Relaxed crystal structures

Ca4ReN4 (P-1), relaxed in r2SCAN:
{"group": "P-1", "cell": {"a": 6.006, "b": 6.046, "c": 8.44, "alpha": 89.53, "beta": 74.58, "gamma": 69.48}, "sites": [["Ca", "2i", 0.0398, 0.2362, 0.4169], ["Ca", "2i", 0.1932, 0.7548, 0.1611], ["Ca", "2i", 0.2539, 0.2305, 0.0089], ["Ca", "2i", 0.438, 0.2709, 0.6157], ["Re", "2i", 0.3918, 0.7749, 0.7595], ["N", "2i", 0.2012, 0.0119, 0.6465], ["N", "2i", 0.1989, 0.6085, 0.8644], ["N", "2i", 0.3021, 0.4674, 0.3612], ["N", "2i", 0.3983, 0.0004, 0.213]]}

Ti4ReN5 (I4/m), relaxed in r2SCAN:
{"group": "I4/m", "cell": {"a": 6.681, "c": 4.28}, "sites": [["Re", "2a", 0, 0, 0], ["Ti", "8h", 0.199, 0.3899, 0], ["N", "2b", 0, 0, 0.5], ["N", "8h", 0.3076, 0.1023, 0]]}

TaRe4N3 (P-6m2), relaxed in r2SCAN:
{"group": "P-6m2", "cell": {"a": 2.872, "c": 12.624}, "sites": [["Ta", "1c", "1/3", "2/3", 0], ["N", "2i", "2/3", "1/3", 0.1118], ["Re", "2h", "1/3", "2/3", 0.2273], ["Re", "2i", "2/3", "1/3", 0.3885], ["N", "1d", "1/3", "2/3", 0.5]]}

VRe3N2 (P-6m2), relaxed in r2SCAN:
{"group": "P-6m2", "cell": {"a": 2.793, "c": 9.765}, "sites": [["V", "1c", "1/3", "2/3", 0], ["N", "2i", "2/3", "1/3", 0.1353], ["Re", "2h", "1/3", "2/3", 0.2784], ["Re", "1f", "2/3", "1/3", 0.5]]}

CrRe3N2 (Amm2), relaxed in r2SCAN:
{"group": "Amm2", "cell": {"a": 9.908, "b": 2.812, "c": 4.918}, "sites": [["Cr", "2a", 0, 0, 0], ["Re", "2b", 0.5, 0, 0.4467], ["Re", "4c", 0.2808, 0, 0.1148], ["N", "4c", 0.1513, 0, 0.4443]]}

CrRe3N2 (P-6m2), no spin, relaxed in r2SCAN:
{"group": "P-6m2", "cell": {"a": 2.783, "c": 9.705}, "sites": [["Cr", "1a", 0, 0, 0], ["Re", "1d", "1/3", "2/3", 0.5], ["Re", "2g", 0, 0, 0.277], ["N", "2h", "1/3", "2/3", 0.1324]]}

Re27N8 (P-6m2), no spin, relaxed in r2SCAN:
{"group": "P-6m2", "cell": {"a": 8.421, "c": 7.121}, "sites": [["Re", "1a", 0, 0, 0], ["Re", "1c", "1/3", "2/3", 0], ["Re", "1e", "2/3", "1/3", 0], ["Re", "6l", 0.3311, -0.0019, 0], ["Re", "6n", 0.1082, 0.8918, 0.3023], ["Re", "6n", 0.4447, 0.5553, 0.3023], ["Re", "6n", 0.7786, 0.2214, 0.3013], ["N", "1d", "1/3", "2/3", 0.5], ["N", "1f", "2/3", "1/3", 0.5], ["N", "6m", 0.3278, -0.001, 0.5]]}

VRe5N3 (P63mc), relaxed in r2SCAN:
{"group": "P6_3mc", "cell": {"a": 2.809, "c": 29.336}, "sites": [["V", "2b", "1/3", "2/3", 0], ["N", "2b", "2/3", "1/3", 0.0439], ["Re", "2b", "1/3", "2/3", 0.0928], ["Re", "2b", "2/3", "1/3", 0.1635], ["N", "2b", "1/3", "2/3", 0.2132], ["Re", "2b", "2/3", "1/3", 0.2603], ["Re", "2b", "1/3", "2/3", 0.3341], ["Re", "2b", "2/3", "1/3", 0.4075], ["N", "2b", "1/3", "2/3", 0.455]]}

NbRe5N3 (P63mc), relaxed in r2SCAN:
{"group": "P6_3mc", "cell": {"a": 2.851, "c": 29.76}, "sites": [["Nb", "2b", "1/3", "2/3", 0], ["N", "2b", "2/3", "1/3", 0.0489], ["Re", "2b", "1/3", "2/3", 0.0966], ["Re", "2b", "2/3", "1/3", 0.1656], ["N", "2b", "1/3", "2/3", 0.2145], ["Re", "2b", "2/3", "1/3", 0.2602], ["Re", "2b", "1/3", "2/3", 0.3324], ["Re", "2b", "2/3", "1/3", 0.4041], ["N", "2b", "1/3", "2/3", 0.4502]]}

TiRe5N3 (P63mc), relaxed in r2SCAN:
{"group": "P6_3mc", "cell": {"a": 2.824, "c": 29.592}, "sites": [["Ti", "2b", "1/3", "2/3", 0], ["N", "2b", "2/3", "1/3", 0.0472], ["Re", "2b", "1/3", "2/3", 0.0939], ["Re", "2b", "2/3", "1/3", 0.164], ["N", "2b", "1/3", "2/3", 0.2137], ["Re", "2b", "2/3", "1/3", 0.2597], ["Re", "2b", "1/3", "2/3", 0.3324], ["Re", "2b", "2/3", "1/3", 0.406], ["N", "2b", "1/3", "2/3", 0.4511]]}

ScRe4N3 (P-6m2), relaxed in r2SCAN:
{"group": "P-6m2", "cell": {"a": 2.871, "c": 12.668}, "sites": [["Sc", "1c", "1/3", "2/3", 0], ["N", "2i", "2/3", "1/3", 0.1214], ["Re", "2h", "1/3", "2/3", 0.226], ["Re", "2i", "2/3", "1/3", 0.3891], ["N", "1d", "1/3", "2/3", 0.5]]}

TiVRe10N6 (P3m1), relaxed in r2SCAN:
{"group": "P3m1", "cell": {"a": 2.816, "c": 29.473}, "sites": [["Ti", "1b", "1/3", "2/3", -0.0002], ["N", "1c", "2/3", "1/3", 0.0474], ["Re", "1b", "1/3", "2/3", 0.0941], ["Re", "1c", "2/3", "1/3", 0.1649], ["N", "1b", "1/3", "2/3", 0.2148], ["Re", "1c", "2/3", "1/3", 0.2611], ["Re", "1b", "1/3", "2/3", 0.3349], ["Re", "1c", "2/3", "1/3", 0.4078], ["N", "1b", "1/3", "2/3", 0.4549], ["V", "1c", "2/3", "1/3", 0.4997], ["N", "1b", "1/3", "2/3", 0.5434], ["Re", "1c", "2/3", "1/3", 0.592], ["Re", "1b", "1/3", "2/3", 0.6622], ["N", "1c", "2/3", "1/3", 0.7117], ["Re", "1b", "1/3", "2/3", 0.7584], ["Re", "1c", "2/3", "1/3", 0.8312], ["Re", "1b", "1/3", "2/3", 0.9053], ["N", "1c", "2/3", "1/3", 0.9506]]}

TiVRe10N6 (R3m), relaxed in r2SCAN:
{"group": "R3m", "cell": {"a": 2.82, "c": 88.096}, "sites": [["Ti", "3a", 0, 0, 0.0003], ["N", "3a", 0, 0, 0.3487], ["Re", "3a", 0, 0, 0.0315], ["Re", "3a", 0, 0, 0.3884], ["N", "3a", 0, 0, 0.0717], ["Re", "3a", 0, 0, 0.4206], ["Re", "3a", 0, 0, 0.1119], ["Re", "3a", 0, 0, 0.4695], ["N", "3a", 0, 0, 0.152], ["V", "3a", 0, 0, 0.5003], ["N", "3a", 0, 0, 0.1816], ["Re", "3a", 0, 0, 0.5311], ["Re", "3a", 0, 0, 0.2212], ["N", "3a", 0, 0, 0.5712], ["Re", "3a", 0, 0, 0.2534], ["Re", "3a", 0, 0, 0.6112], ["Re", "3a", 0, 0, 0.3026], ["N", "3a", 0, 0, 0.6508]]}

TiVRe10N6 (P-6m2), relaxed in r2SCAN:
{"group": "P-6m2", "cell": {"a": 2.816, "c": 29.471}, "sites": [["Ti", "1c", "1/3", "2/3", 0], ["N", "2i", "2/3", "1/3", 0.0488], ["Re", "2h", "1/3", "2/3", 0.0943], ["Re", "2i", "2/3", "1/3", 0.1682], ["Re", "2h", "1/3", "2/3", 0.2412], ["N", "2i", "2/3", "1/3", 0.2877], ["Re", "2h", "1/3", "2/3", 0.3375], ["Re", "2i", "2/3", "1/3", 0.4077], ["N", "2h", "1/3", "2/3", 0.4562], ["V", "1f", "2/3", "1/3", 0.5]]}
